Relaxed structures from a DFT study of these cases:
- an O vacancy with 2 Al in place of 2 Hf beside it near the interface of amorphous HfO2 on amorphous In3GaZn2O8
- an O vacancy near the interface of amorphous HfO2 on amorphous In3GaZn2O8

They can include metastable forms and reference structures, such as a clean host or a free molecule. Learned potentials proposed many of the starting structures, and made any amorphous part.

A periodic cell (Al2Ga10Hf38In30O159Zn20, charge +2), relaxed in HSE06:
259
Lattice="11 0 0 0 11 0 0 0 26.6804" pbc="T T T"
O 4.364 5.768 0.312
In 1.732 9.225 0.278
O 5.057 0.01 0.514
O 3.505 8.279 0.7
Ga 0.825 4.062 0.755
O 10.496 5.372 0.899
In 9.638 1.809 0.953
Zn 5.074 1.865 1.114
O 0.428 7.752 1.091
O 7.045 5.295 1.409
Zn 6.903 7.383 1.421
O 8.86 7.348 1.516
O 7.442 9.682 1.458
In 9.615 9.389 1.793
In 1.901 0.931 1.937
O 0.595 2.567 1.898
O 0.702 10.19 1.899
O 1.941 5.057 1.96
In 4.849 9.521 1.967
In 3.671 6.518 2.093
Zn 7.223 0.392 2.359
O 3.561 2.144 2.439
Zn 5.941 4.13 2.435
In 8.901 5.279 2.357
Ga 0.747 6.456 2.405
O 9.243 0.406 2.481
O 6.463 2.28 2.496
O 5.387 7.625 2.75
O 9.185 3.219 2.783
O 3.106 10.403 2.927
Zn 3.026 3.814 3.279
O 2.132 7.364 3.253
O 4.61 5.039 3.438
O 10.489 6 3.649
O 5.752 10.699 3.566
In 1.529 9.245 3.717
Zn 4.19 0.841 3.863
O 10.246 9.099 3.891
Zn 7.767 2.465 3.962
In 10.995 3.358 4.017
O 7.894 5.647 4.247
O 0.642 1.297 4.33
In 9.933 0.119 4.532
In 5.75 6.589 4.669
In 9.224 7.399 4.699
O 1.841 4.008 4.759
O 7.991 0.683 4.921
O 7.259 8.105 4.888
In 6.601 9.936 5.348
O 3.445 1.323 5.521
O 7.058 3.119 5.671
O 9.799 3.711 5.662
O 3.813 6.925 5.696
O 1.823 9.297 5.769
Ga 8.084 4.678 5.864
In 2.575 5.282 6.221
In 1.501 1.14 6.277
O 6.308 5.529 6.366
O 4.718 9.728 6.368
O 10.626 0.038 6.554
O 9.882 7.926 6.583
Ga 3.331 8.48 6.552
Ga 4.239 0.433 6.934
In 7.612 1.446 6.906
Zn 5.495 3.624 6.879
Zn 0.293 9.18 7.004
O 7.43 10.393 7.213
O 5.559 1.6 7.416
O 3.808 4.272 7.494
O 8.787 5.323 7.481
O 1.01 5.525 7.511
In 10.559 3.995 7.679
O 2.718 0.33 7.941
O 0.817 2.265 7.954
Ga 9.126 7.058 7.976
O 9.045 2.308 8.07
Zn 6.371 6.075 8.184
O 2.8 8.132 8.293
In 10.279 0.587 8.596
O 6.308 4.092 8.825
O 7.513 7.601 8.767
O 0.462 9.779 8.902
Zn 1.443 6.736 9.004
In 7.013 9.739 9.105
O 10.376 7.024 9.337
Zn 5.413 1.393 9.424
Zn 2.129 1.962 9.365
In 4.27 4.521 9.524
In 2.6 9.837 9.542
O 4.993 10.459 9.608
In 8.008 3.326 9.703
O 7.276 1.228 9.797
O 9.99 4.25 9.819
O 5.243 6.462 9.828
O 9.028 10.049 9.778
O 3.968 2.517 9.928
O 2.631 5.67 10.3
Ga 10.48 8.805 10.291
O 10.37 1.224 10.551
O 2.285 0.5 10.769
Ga 9.759 5.917 10.841
O 1.285 8.03 10.758
In 6.977 7.145 10.974
O 7.93 5.31 11.125
In 3.738 7.237 11.104
O 6.662 9.183 11.206
In 8.508 0.531 11.32
O 1.627 3.024 11.267
O 9.123 7.674 11.37
O 3.547 9.2 11.527
In 10.57 3.075 11.575
Ga 5.135 10.199 11.557
O 8.461 2.704 11.801
Zn 0.719 0.404 11.856
In 3.52 1.985 11.947
O 10.763 9.702 12.145
O 4.008 4.102 12.235
In 1.969 4.849 12.182
O 5.428 0.984 12.281
O 10.762 5.218 12.275
O 5.374 6.821 12.539
Zn 7.71 4.165 12.67
In 1.266 8.304 12.82
O 10.823 1.593 13.143
O 2.644 6.658 13.196
In 9.162 8.717 13.18
O 8.156 10.77 13.229
Ga 4.913 5.215 13.316
O 2.603 1.114 13.614
O 5.16 9.939 13.632
O 10.721 7.404 13.898
O 6.456 4.402 13.966
Zn 5.815 8.147 13.956
O 1.125 4.156 14.086
O 7.66 7.776 14.126
Hf 6.343 0.525 14.2
Al 0.054 5.685 14.35
Zn 3.333 10.431 14.295
Zn 9.681 0.827 14.624
Hf 1.124 2.205 14.643
O 2.168 8.844 14.693
O 4.189 5.3 15.055
O 5.326 2.086 15.205
O 9.569 5.245 15.254
Hf 3.036 7.048 15.337
O 0.386 0.03 15.379
O 7.95 1.044 15.446
Zn 8.098 6.53 15.465
O 10.374 2.512 15.607
O 4.809 8.016 15.654
O 1.234 6.156 15.813
Hf 5.665 4.084 15.875
O 5.824 10.758 16.08
O 2.442 2.392 16.198
O 3.083 10.757 16.271
Al 9.709 3.888 16.393
O 6.602 5.707 16.471
Hf 1.301 9.842 16.584
Hf 4.317 1.237 16.823
O 7.766 3.374 16.789
O 7.626 7.999 17.005
Hf 5.79 9.005 17.128
O 2.558 7.804 17.334
O 10.763 8.224 17.333
Hf 7.857 1.003 17.41
O 4.498 3.497 17.397
O 0.125 4.211 17.523
O 9.488 10.682 17.609
O 8.441 4.358 17.675
Hf 0.877 6.56 17.793
Hf 2.076 3.321 17.889
O 5.958 1.367 18.217
Hf 9.031 8.808 18.278
O 9.278 2.015 18.381
Hf 6.884 6.18 18.383
O 1.274 10.695 18.443
O 5.33 7.466 18.468
O 4.512 9.936 18.496
O 7.227 10.104 18.481
O 3.358 1.846 18.647
O 2.225 5.163 18.747
O 0.899 2.179 19.089
Hf 10.505 0.521 19.245
O 6 4.786 19.31
Hf 10.163 3.621 19.43
O 8.379 7.138 19.401
Hf 3.611 8.194 19.411
Hf 5.223 2.986 19.472
O 10.692 5.838 19.457
O 1.494 7.682 19.69
O 10.024 9.474 19.954
Hf 5.917 10.705 20.034
Hf 2.51 0.667 20.089
O 6.826 2.403 20.478
O 8.658 4.48 20.474
O 4.524 1.042 20.695
O 9.887 1.95 20.738
Hf 1.548 5.757 20.687
O 3.628 6.597 20.67
O 2.708 9.693 20.705
O 5.078 9.058 20.892
O 0.654 0.162 20.998
O 0.48 3.996 21.037
O 4.278 3.694 21.141
Hf 9.319 6.281 21.079
Hf 0.692 9.058 21.198
O 7.352 10.604 21.363
O 2.313 1.916 21.703
O 0.123 6.955 21.832
Hf 7.561 3.466 21.948
O 8.094 7.567 22.042
Hf 0.339 2.112 22.134
Hf 4.419 5.489 22.241
O 6.437 5.173 22.339
O 2.277 5.614 22.551
Hf 3.92 9.127 22.608
Hf 8.24 9.482 22.645
Hf 4.174 2.149 22.664
O 1.982 8.541 22.79
O 10.261 9.377 22.776
O 8.886 5.247 22.932
O 4.204 0.035 23.099
O 6.233 2.352 23.189
O 4.83 7.359 23.242
O 8.939 2.58 23.251
O 4.077 4.043 23.639
O 0.618 0.665 23.721
O 0.458 3.244 23.825
Hf 7.298 6.543 23.755
Hf 1.383 6.863 23.849
O 7.314 8.594 24.226
O 8.639 10.875 24.214
Hf 9.725 4.213 24.547
Hf 7.563 1.676 24.63
O 3.232 1.825 24.559
Hf 10.528 10.23 24.695
O 3.789 9.188 24.817
O 6.153 0.179 24.912
O 10.971 5.891 24.89
O 5.804 5.806 24.981
O 2.846 6.305 25.037
O 0.619 8.493 25.228
Hf 4.145 0.109 25.262
Hf 1.182 1.89 25.275
O 8.023 3.496 25.421
O 8.498 6.164 25.367
Hf 3.849 4.325 25.611
Hf 4.54 7.386 25.588
Hf 7.322 9.894 26.068
O 10.864 0.548 26.186
O 10.585 3.104 26.191
O 9.315 9.13 26.192
O 2.16 3.505 26.279
Zn 6.758 4.647 26.298
O 5.261 3.182 26.411
Hf 10.046 7.094 26.354
O 2.393 0.279 26.496
O 6.087 8.295 26.536
O 7.989 0.953 26.575

A periodic cell (Al2Ga10Hf38In30O159Zn20), relaxed in HSE06:
259
Lattice="11 0 0 0 11 0 0 0 26.6804" pbc="T T T"
O 4.405 5.752 0.316
In 1.752 9.197 0.263
O 5.057 0.009 0.516
Ga 0.854 4.042 0.743
O 3.529 8.264 0.698
In 9.666 1.792 0.944
O 10.525 5.359 0.917
Zn 5.092 1.86 1.106
O 0.451 7.737 1.09
O 7.067 5.287 1.406
Zn 6.923 7.37 1.411
O 8.881 7.343 1.522
O 7.45 9.669 1.45
In 9.624 9.388 1.788
In 1.929 0.908 1.884
O 0.623 2.549 1.901
O 1.964 5.049 1.943
O 0.713 10.179 1.883
In 4.869 9.512 1.952
In 3.681 6.512 2.078
Zn 7.239 0.4 2.322
O 3.571 2.134 2.42
Zn 5.951 4.132 2.427
In 8.918 5.275 2.363
Ga 0.757 6.437 2.399
O 9.252 0.401 2.486
O 6.474 2.282 2.496
O 5.4 7.618 2.74
O 9.193 3.21 2.765
O 3.114 10.387 2.91
O 2.141 7.353 3.248
Zn 3.036 3.803 3.259
O 4.614 5.035 3.429
O 5.763 10.706 3.543
O 10.496 6.013 3.653
In 1.526 9.238 3.702
Zn 4.19 0.831 3.845
O 10.247 9.101 3.883
Zn 7.776 2.468 3.974
In 10.995 3.328 4.006
O 7.889 5.664 4.234
O 0.617 1.286 4.355
In 9.918 0.103 4.562
O 1.837 4.01 4.723
In 5.745 6.611 4.658
In 9.227 7.406 4.7
O 7.991 0.707 4.94
O 7.265 8.127 4.865
In 6.597 9.954 5.329
O 3.428 1.302 5.492
O 9.779 3.727 5.619
O 7.033 3.146 5.667
O 3.795 6.943 5.682
O 1.794 9.291 5.752
Ga 8.059 4.698 5.853
In 2.545 5.303 6.178
In 1.497 1.119 6.284
O 4.702 9.711 6.348
O 6.289 5.577 6.359
O 10.634 0.004 6.578
O 9.865 7.947 6.585
Ga 3.294 8.485 6.55
Ga 4.236 0.424 6.911
In 7.566 1.476 6.947
Zn 5.465 3.676 6.886
Zn 0.312 9.152 7.064
O 7.379 10.418 7.192
O 5.504 1.648 7.37
O 3.771 4.334 7.477
O 8.78 5.334 7.452
O 0.972 5.525 7.454
In 10.536 3.992 7.643
O 2.709 0.292 7.896
O 0.82 2.278 7.935
O 9.061 2.338 8.018
Ga 9.101 7.064 7.971
Zn 6.245 6.15 8.191
O 2.672 8.143 8.269
In 10.258 0.596 8.586
O 7.479 7.591 8.737
O 6.234 4.191 8.801
Zn 1.39 6.674 9.002
O 0.454 9.774 8.974
In 6.987 9.673 9.061
O 10.386 7.068 9.302
Zn 5.341 1.469 9.391
Zn 2.022 2.075 9.435
In 4.171 4.609 9.525
In 2.607 9.891 9.515
O 5.043 10.523 9.53
In 7.98 3.485 9.638
O 7.213 1.471 9.676
O 8.955 10.148 9.709
O 9.95 4.305 9.757
O 5.104 6.536 9.844
O 3.899 2.594 9.905
O 2.496 5.636 10.34
Ga 10.475 8.829 10.36
O 10.344 1.318 10.515
O 2.223 0.56 10.728
Ga 9.748 5.984 10.813
O 1.157 7.93 11.048
O 7.891 5.368 11.096
In 6.826 7.117 11.055
In 8.417 0.717 11.162
O 6.623 9.149 11.159
In 3.449 7.24 11.251
O 9.12 7.729 11.348
O 1.566 3.027 11.35
O 3.547 9.242 11.356
Ga 5.117 10.202 11.491
In 10.51 3.141 11.595
Zn 0.638 0.425 11.814
O 8.429 2.808 11.774
In 3.471 1.993 11.924
O 10.633 9.805 12.056
O 5.31 0.957 12.22
O 10.721 5.227 12.188
O 3.826 4.078 12.341
In 1.806 4.85 12.393
O 5.18 6.755 12.545
Zn 7.681 4.27 12.671
O 7.826 10.92 12.928
In 8.809 9.067 12.991
In 0.773 8.137 13.104
O 10.778 1.634 13.199
O 2.466 6.696 13.28
Ga 4.831 5.145 13.369
O 2.606 0.924 13.562
O 5.08 9.867 13.599
O 7.529 7.693 13.831
O 6.325 4.195 13.887
Zn 5.717 8.045 13.974
Hf 6.228 0.449 14.184
O 1.178 3.894 14.278
Zn 3.288 10.208 14.35
O 10.178 8.307 14.381
Hf 1.286 1.895 14.636
Zn 9.576 1.31 14.713
O 1.966 8.793 14.827
O 5.104 1.919 15.148
O 4.176 5.295 15.115
Zn 8.793 7.128 15.207
O 8.003 0.516 15.35
O 9.506 5.403 15.446
Hf 2.979 6.987 15.397
O 0.322 0.331 15.533
Al 0.085 4.576 15.536
O 9.981 3.026 15.609
O 4.767 7.997 15.656
Hf 5.639 3.864 15.857
O 1.234 6.067 15.874
O 5.763 10.672 16.099
O 2.469 2.289 16.238
Al 8.613 4.093 16.335
O 2.949 10.656 16.288
O 6.933 5.282 16.396
O 7.338 2.805 16.452
Hf 1.053 9.88 16.607
Hf 4.266 1.041 16.862
O 7.747 7.886 16.924
Hf 5.881 8.855 17.118
Hf 7.811 0.93 17.304
O 4.47 3.414 17.443
O 0.452 4.293 17.382
O 2.693 7.581 17.429
O 10.858 8.175 17.4
O 9.626 10.598 17.582
Hf 2.206 3.287 17.927
Hf 0.962 6.473 17.872
O 8.804 4.643 18.009
O 5.945 1.219 18.279
O 9.201 1.942 18.334
Hf 7.161 5.967 18.275
Hf 9.082 8.757 18.292
O 5.458 7.339 18.412
O 7.297 10.007 18.43
O 4.575 9.823 18.464
O 1.288 10.649 18.479
O 3.378 1.717 18.679
O 2.348 5.093 18.884
O 0.863 2.185 19.007
Hf 10.503 0.522 19.24
Hf 10.13 3.636 19.245
O 6.115 4.698 19.258
O 8.444 7.123 19.433
Hf 3.723 8.062 19.363
Hf 5.291 2.93 19.457
O 10.786 5.796 19.501
O 1.567 7.62 19.744
O 10.058 9.431 19.978
Hf 5.964 10.657 19.984
Hf 2.542 0.58 20.119
O 6.875 2.342 20.489
O 8.771 4.427 20.578
O 4.573 0.966 20.723
O 9.893 1.936 20.692
Hf 1.601 5.677 20.731
O 3.724 6.56 20.724
O 2.768 9.628 20.701
O 5.146 9.009 20.88
O 0.68 0.141 20.998
O 0.524 3.951 21.036
O 4.357 3.646 21.141
Hf 9.378 6.248 21.082
Hf 0.745 9.012 21.176
O 7.414 10.559 21.311
O 2.352 1.884 21.694
Hf 7.609 3.417 21.929
O 0.168 6.92 21.881
Hf 0.354 2.128 22.064
O 8.133 7.534 22.055
O 6.497 5.133 22.346
Hf 4.486 5.44 22.254
Hf 4.213 2.093 22.644
O 2.34 5.578 22.596
Hf 3.971 9.077 22.568
Hf 8.285 9.452 22.615
O 2.024 8.515 22.797
O 10.298 9.349 22.777
O 8.931 5.262 22.99
O 4.242 10.979 23.098
O 6.268 2.304 23.2
O 8.973 2.554 23.253
O 4.89 7.328 23.262
O 4.116 3.987 23.646
O 0.643 0.645 23.707
O 0.477 3.224 23.811
Hf 7.339 6.523 23.754
Hf 1.408 6.844 23.841
O 7.361 8.581 24.223
O 8.665 10.854 24.205
O 3.255 1.773 24.546
Hf 9.762 4.189 24.54
Hf 7.594 1.654 24.627
Hf 10.562 10.22 24.67
O 3.81 9.15 24.817
O 6.181 0.151 24.921
O -0.001 5.873 24.909
O 5.828 5.765 24.974
O 2.872 6.285 25.056
Hf 4.169 0.067 25.248
Hf 1.208 1.873 25.239
O 0.641 8.477 25.224
O 8.066 3.466 25.431
O 8.504 6.163 25.41
Hf 3.884 4.311 25.605
Hf 4.57 7.359 25.57
Hf 7.359 9.864 26.046
O 10.887 0.547 26.172
O 10.625 3.095 26.196
O 9.351 9.121 26.199
O 2.199 3.476 26.276
Zn 6.802 4.634 26.291
O 5.297 3.172 26.412
Hf 10.069 7.08 26.353
O 2.411 0.241 26.483
O 6.113 8.277 26.525
O 8.012 0.928 26.582
